Relaxed surfaces of AlGe (Pbca)

Miller indices refer to the conventional cell with roughly a = 5.9 Å, b = 7.4 Å, c = 7.7 Å. A slab's termination, or an adsorbate's site, needn't be the most stable one. Unless it was free, the lattice is the bulk crystal's, which may come from another functional.

A (101) slab (16 Al and 16 Ge atoms), relaxed in RPBE with the first 14 atoms held:
32
Lattice="7.4485 0 0 0 9.7476 0 0 0 22.801" pbc="T T F"
Al 2.937 3.905 9.615
Al 4.512 8.587 9.875
Ge 0.607 3.017 10.175
Ge 4.331 5.939 10.299
Al 0.787 0.369 10.599
Al 6.661 5.051 10.86
Ge 4.331 2.272 11.188
Ge 3.117 0.097 11.614
Al 0.787 7.067 11.941
Al 6.661 2.001 12.202
Ge 3.117 6.178 12.502
Ge 6.841 9.1 12.626
Al 2.937 3.53 12.926
Al 4.512 8.212 13.186
Ge 3.957 4.91 7.363
Ge 7.039 2.765 7.713
Al 0.844 0.651 7.787
Ge 3.254 9.69 7.799
Al 6.394 5.127 8.046
Al 2.881 7.061 8.252
Al 4.722 1.974 8.501
Ge 6.76 8.814 8.821
Ge 0.59 6.738 9.275
Ge 6.858 5.379 13.526
Ge 0.689 3.303 13.98
Al 2.727 0.395 14.3
Al 4.568 5.056 14.549
Al 1.055 6.99 14.755
Al 6.604 1.718 15.014
Ge 4.195 2.427 15.002
Ge 0.41 9.353 15.088
Ge 3.491 7.208 15.438

A (101) slab (16 Al and 16 Ge atoms), relaxed in RPBE with the first 14 atoms held:
32
Lattice="7.4485 0 0 0 9.7476 0 0 0 22.801" pbc="T T F"
Al 2.937 3.905 9.615
Al 4.512 8.587 9.875
Ge 0.607 3.017 10.175
Ge 4.331 5.939 10.299
Al 0.787 0.369 10.599
Al 6.661 5.051 10.86
Ge 4.331 2.272 11.188
Ge 3.117 0.097 11.614
Al 0.787 7.067 11.941
Al 6.661 2.001 12.202
Ge 3.117 6.178 12.502
Ge 6.841 9.1 12.626
Al 2.937 3.53 12.926
Al 4.512 8.212 13.186
Ge 3.472 9.568 7.319
Ge 3.929 5.071 7.595
Ge 6.999 2.631 7.718
Al 1.116 0.675 7.803
Al 6.438 5.016 8.039
Al 2.79 7.247 8.223
Al 4.836 1.581 8.66
Ge 6.78 8.94 8.756
Ge 0.516 6.779 9.263
Ge 6.933 5.339 13.538
Ge 0.668 3.177 14.045
Al 2.612 0.788 14.141
Al 4.658 4.87 14.578
Al 1.01 7.102 14.762
Al 6.333 1.694 14.998
Ge 0.449 9.486 15.083
Ge 3.519 7.046 15.206
Ge 3.976 2.549 15.482

A (101) slab (16 Al and 16 Ge atoms), relaxed in RPBE with the first 16 atoms held:
32
Lattice="7.4485 0 0 0 9.7476 0 0 0 22.801" pbc="T T F"
Ge 3.472 9.568 6.069
Ge 3.929 5.071 6.345
Ge 6.999 2.631 6.468
Al 1.116 0.675 6.553
Al 6.438 5.016 6.789
Al 2.79 7.247 6.973
Al 4.836 1.581 7.41
Ge 6.78 8.94 7.506
Ge 0.516 6.779 8.013
Al 2.937 3.905 8.365
Al 4.512 8.587 8.625
Ge 0.607 3.017 8.925
Ge 4.331 5.939 9.049
Al 0.787 0.369 9.349
Al 6.661 5.051 9.61
Ge 4.331 2.272 9.938
Ge 3.043 0.17 10.432
Al 0.724 7.076 10.554
Al 6.686 2.1 10.932
Ge 2.846 5.832 11.256
Ge 7.001 9.166 11.591
Al 4.57 8.339 11.704
Al 2.956 3.235 11.852
Ge 6.899 5.356 12.258
Ge 0.611 3.196 12.849
Al 2.62 0.636 13.057
Al 4.608 4.887 13.29
Al 0.904 7.218 13.363
Ge 3.469 7.13 13.62
Al 6.273 1.722 13.75
Ge 0.407 9.529 14.11
Ge 3.938 2.552 14.329

A (101) slab with Cl added as an adsorbate (16 Al, 1 Cl and 16 Ge atoms), relaxed in RPBE with the first 16 atoms held:
33
Lattice="7.4485 0 0 0 9.7476 0 0 0 22.801" pbc="T T F"
Ge 3.472 9.568 6.069
Ge 3.929 5.071 6.345
Ge 6.999 2.631 6.468
Al 1.116 0.675 6.553
Al 6.438 5.016 6.789
Al 2.79 7.247 6.973
Al 4.836 1.581 7.41
Ge 6.78 8.94 7.506
Ge 0.516 6.779 8.013
Al 2.937 3.905 8.365
Al 4.512 8.587 8.625
Ge 0.607 3.017 8.925
Ge 4.331 5.939 9.049
Al 0.787 0.369 9.349
Al 6.661 5.051 9.61
Ge 4.331 2.272 9.938
Ge 3.078 0.114 10.359
Al 0.709 7.149 10.56
Al 6.679 2.046 11.024
Ge 2.949 6.168 11.313
Al 2.837 3.548 11.617
Ge 6.976 9.188 11.581
Al 4.585 8.257 11.73
Ge 6.931 5.458 12.253
Ge 0.62 3.28 12.746
Al 2.791 0.354 12.983
Al 4.626 5.059 13.181
Ge 4.527 2.357 13.268
Al 0.949 7.237 13.456
Ge 3.471 7.248 13.9
Ge 0.449 9.606 13.986
Al 6.799 2.083 14.528
Cl 6.686 2.633 16.601

A (101) slab with OH added as an adsorbate (16 Al, 16 Ge, 1 H and 1 O atoms), relaxed in RPBE with the first 16 atoms held:
34
Lattice="7.4485 0 0 0 9.7476 0 0 0 22.801" pbc="T T F"
Ge 3.472 9.568 6.069
Ge 3.929 5.071 6.345
Ge 6.999 2.631 6.468
Al 1.116 0.675 6.553
Al 6.438 5.016 6.789
Al 2.79 7.247 6.973
Al 4.836 1.581 7.41
Ge 6.78 8.94 7.506
Ge 0.516 6.779 8.013
Al 2.937 3.905 8.365
Al 4.512 8.587 8.625
Ge 0.607 3.017 8.925
Ge 4.331 5.939 9.049
Al 0.787 0.369 9.349
Al 6.661 5.051 9.61
Ge 4.331 2.272 9.938
Ge 3.078 0.113 10.356
Al 0.709 7.152 10.558
Al 6.679 2.045 11.026
Ge 2.95 6.176 11.316
Al 2.829 3.556 11.609
Ge 6.97 9.188 11.58
Al 4.579 8.262 11.744
Ge 6.938 5.458 12.251
Ge 0.621 3.275 12.753
Al 2.784 0.381 12.972
Ge 4.549 2.363 13.23
Al 4.631 5.059 13.171
Al 0.963 7.237 13.448
Ge 3.478 7.24 13.911
Ge 0.453 9.605 13.979
Al 6.806 2.086 14.555
O 6.656 2.578 16.215
H 6.798 1.954 16.938

A (101) slab (16 Al and 16 Ge atoms), relaxed in RPBE with the first 16 atoms held:
32
Lattice="7.4485 0 0 0 9.7476 0 0 0 22.801" pbc="T T F"
Ge 3.472 9.568 6.069
Ge 3.929 5.071 6.345
Ge 6.999 2.631 6.468
Al 1.116 0.675 6.553
Al 6.438 5.016 6.789
Al 2.79 7.247 6.973
Al 4.836 1.581 7.41
Ge 6.78 8.94 7.506
Ge 0.516 6.779 8.013
Al 2.937 3.905 8.365
Al 4.512 8.587 8.625
Ge 0.607 3.017 8.925
Ge 4.331 5.939 9.049
Al 0.787 0.369 9.349
Al 6.661 5.051 9.61
Ge 4.331 2.272 9.938
Ge 3.103 0.087 10.395
Al 0.694 7.2 10.56
Al 6.682 2.11 10.946
Al 2.856 3.842 11.351
Ge 3.038 6.443 11.395
Ge 6.994 9.263 11.694
Al 4.603 8.349 12.002
Ge 6.808 5.546 12.237
Ge 0.734 3.496 12.636
Al 2.743 0.371 13.053
Ge 4.311 2.487 13.197
Al 4.515 5.162 13.249
Al 1.011 7.185 13.371
Al 6.729 1.849 13.701
Ge 3.426 7.328 14.246
Ge 0.515 9.496 14.203
